Relaxed point defects in SiHg2S4 (I-4)

Each is one defect in a periodic cell, named by the atoms that it adds and removes. Nearby atoms may have rearranged, and its site needn't be the most stable one. Unless it was free, the lattice is the bulk crystal's, which may come from another functional.

P in place of one S atom (Hg16PS31Si8, charge +1), loosely relaxed in HSE06:
56
Lattice="-10.8657 0 0 0 -10.8657 0 -5.4329 -5.4329 10.7414" pbc="T T T"
Hg -2.843 -2.559 0.028
Si -10.889 -5.461 0.088
Si -5.422 -5.438 0.06
Hg -2.671 -8.131 0.151
P -9.067 -9.996 0.965
S -7.432 -11.336 1.176
S -4.295 -9.821 1.346
S -6.823 -6.403 1.307
S -4.054 -4.431 1.349
S -1.212 -0.985 1.273
S -9.541 -4.441 1.399
S -1.038 -6.73 1.452
Hg -10.305 -8.618 2.697
Hg -5.504 -8.037 2.705
Hg -10.846 -2.679 2.697
Hg -5.258 -3.144 3.091
S -12.5 -9.434 3.949
S -3.741 -12.265 4.007
S -3.735 -6.781 4.048
S -12.566 -4.006 4.037
S -9.152 -12.25 4.102
S -7.112 -9.424 4.147
S -9.126 -6.879 4.112
S -7.225 -4.12 4.137
Hg -10.875 -10.811 5.34
Si -13.532 -8.141 5.302
Hg -10.884 -5.459 5.267
Si -13.57 -13.562 5.379
Si -8.172 -13.579 5.444
Hg -5.444 -10.901 5.352
Si -8.145 -8.155 5.503
Hg -5.449 -5.571 5.509
S -4.019 -9.15 6.6
S -6.799 -12.598 6.739
S -12.242 -12.535 6.678
S -12.212 -7.165 6.66
S -9.544 -3.734 6.702
S -4.06 -3.706 6.672
S -9.487 -9.188 6.782
S -6.881 -7.132 6.878
Hg -13.515 -5.409 7.949
Hg -13.503 -10.752 7.962
Hg -8.111 -10.887 8.082
Hg -8.276 -5.368 8.15
S -11.862 -14.749 9.165
S -15.272 -6.88 9.18
S -15.318 -12.011 9.314
S -6.41 -15.013 9.45
S -9.8 -12.194 9.519
S -11.822 -9.506 9.457
S -6.563 -9.55 9.6
S -10.095 -6.646 9.575
Hg -13.635 -13.411 10.477
Hg -13.763 -8.345 10.545
Si -16.193 -5.587 10.573
Si -11.124 -15.991 10.682

P in place of one S atom (Hg16PS31Si8, atomic moments summing to 0.5 μB), relaxed in HSE06:
56
Lattice="-10.8657 0 0 0 -10.8657 0 -5.4329 -5.4329 10.7414" pbc="T T T"
Si -5.405 -5.414 0.022
Si -10.86 -5.46 0.055
P -9.478 -9.757 1.249
S -4.11 -9.861 1.333
S -6.745 -6.417 1.323
S -9.514 -4.432 1.349
S -6.83 -0.975 1.279
S -1.318 -1.041 1.327
S -1.304 -6.483 1.381
S -4.103 -4.393 1.358
Hg -5.483 -2.677 2.646
Hg -10.825 -8.287 2.669
Hg -5.42 -8.128 2.655
Hg -10.857 -2.743 2.675
S -3.755 -12.259 4.048
S -7.161 -4.008 4.05
S -9.189 -12.242 4.063
S -12.618 -9.454 4.088
S -7.15 -9.431 4.051
S -9.194 -6.824 4.085
S -3.748 -6.816 4.081
S -12.59 -4.021 4.062
Hg -10.9 -10.839 5.345
Hg -5.45 -10.843 5.317
Hg -10.906 -5.444 5.33
Hg -5.465 -5.413 5.335
Si -8.166 -13.562 5.391
Si -2.742 -13.573 5.391
Si -8.16 -8.127 5.401
Si -2.743 -8.135 5.42
S -12.266 -12.568 6.702
S -6.812 -12.567 6.696
S -9.488 -9.158 6.709
S -4.086 -9.155 6.719
S -12.266 -7.137 6.73
S -6.82 -7.127 6.72
S -9.51 -3.707 6.691
S -4.072 -3.72 6.703
Hg -13.605 -10.86 8.026
Hg -8.139 -10.855 8.015
Hg -8.185 -5.409 8.002
Hg -13.585 -5.395 8.056
S -11.805 -14.966 9.352
S -6.442 -15.012 9.436
S -9.819 -12.171 9.45
S -11.858 -9.555 9.406
S -15.29 -6.81 9.362
S -9.841 -6.752 9.437
S -15.26 -12.185 9.457
S -6.445 -9.579 9.458
Si -10.87 -16.285 10.735
Hg -13.489 -13.592 10.716
Hg -8.125 -13.581 10.731
Hg -13.59 -8.199 10.657
Hg -8.151 -8.166 10.704
Si -5.431 -5.519 10.713

P in place of one S atom (Hg16PS31Si8, charge -1), loosely relaxed in HSE06:
56
Lattice="-10.8657 0 0 0 -10.8657 0 -5.4329 -5.4329 10.7414" pbc="T T T"
Si -10.861 -5.426 0.022
Si -5.433 -5.433 0.015
Si -10.825 -10.857 0.058
Hg -8.275 -8.347 0.145
S -4.092 -9.848 1.327
S -6.789 -6.441 1.281
S -9.526 -4.395 1.328
S -4.088 -4.432 1.331
S -6.744 -1.028 1.283
S -1.362 -1.035 1.305
S -1.334 -6.404 1.361
P -9.398 -10.047 1.525
Hg -10.807 -8.269 2.423
Hg -5.448 -8.11 2.609
Hg -10.868 -2.688 2.646
Hg -5.418 -2.707 2.636
S -9.171 -12.252 4.071
S -3.741 -12.261 4.069
S -12.608 -9.41 4.068
S -7.119 -9.425 4.071
S -9.188 -6.836 4.065
S -3.757 -6.831 4.081
S -12.565 -4.009 4.072
S -7.136 -4.001 4.06
Hg -10.906 -10.811 5.27
Hg -5.433 -10.837 5.338
Hg -10.882 -5.468 5.313
Hg -5.457 -5.424 5.338
Si -13.586 -13.573 5.406
Si -8.16 -13.57 5.403
Si -8.157 -8.114 5.394
Si -2.742 -8.146 5.423
S -12.243 -12.551 6.697
S -6.806 -12.569 6.707
S -9.483 -9.157 6.693
S -4.07 -9.158 6.745
S -12.278 -7.122 6.73
S -6.815 -7.129 6.724
S -9.492 -3.728 6.694
S -4.051 -3.727 6.707
Hg -8.143 -10.847 8.01
Hg -8.135 -5.392 8.041
Hg -13.589 -10.882 8.059
Hg -13.555 -5.378 8.102
S -6.441 -14.986 9.447
S -11.82 -14.941 9.41
S -9.827 -12.166 9.432
S -11.863 -9.54 9.418
S -6.442 -9.547 9.422
S -15.313 -6.741 9.387
S -9.834 -6.746 9.408
S -15.26 -12.173 9.465
Hg -13.611 -8.138 10.642
Si -10.845 -16.286 10.726
Hg -8.118 -13.559 10.721
Hg -8.155 -8.159 10.687
